Relaxed crystal structures

SrSiO3 (P21/c), relaxed in r2SCAN:
{"group": "P2_1/c", "cell": {"a": 7.476, "b": 6.079, "c": 13.486, "beta": 117}, "sites": [["Sr", "4e", 0.2151, 0.0994, 0.1256], ["Sr", "4e", 0.2564, 0.5906, 0.3404], ["Si", "4e", 0.1586, 0.0881, 0.4081], ["Si", "4e", 0.4505, 0.6498, 0.1183], ["O", "4e", 0.0122, 0.6164, 0.8529], ["O", "4e", 0.0563, 0.1761, 0.8997], ["O", "4e", 0.3072, 0.09, 0.3441], ["O", "4e", 0.318, 0.0596, 0.5422], ["O", "4e", 0.3978, 0.629, 0.547], ["O", "4e", 0.4333, 0.6738, 0.2312]]}

Sr3SbN (P63/mmc), relaxed in r2SCAN:
{"group": "P6_3/mmc", "cell": {"a": 7.237, "c": 6.33}, "sites": [["Sr", "6h", 0.8446, 0.6892, 0.25], ["Sb", "2c", "1/3", "2/3", 0.25], ["N", "2a", 0, 0, 0]]}
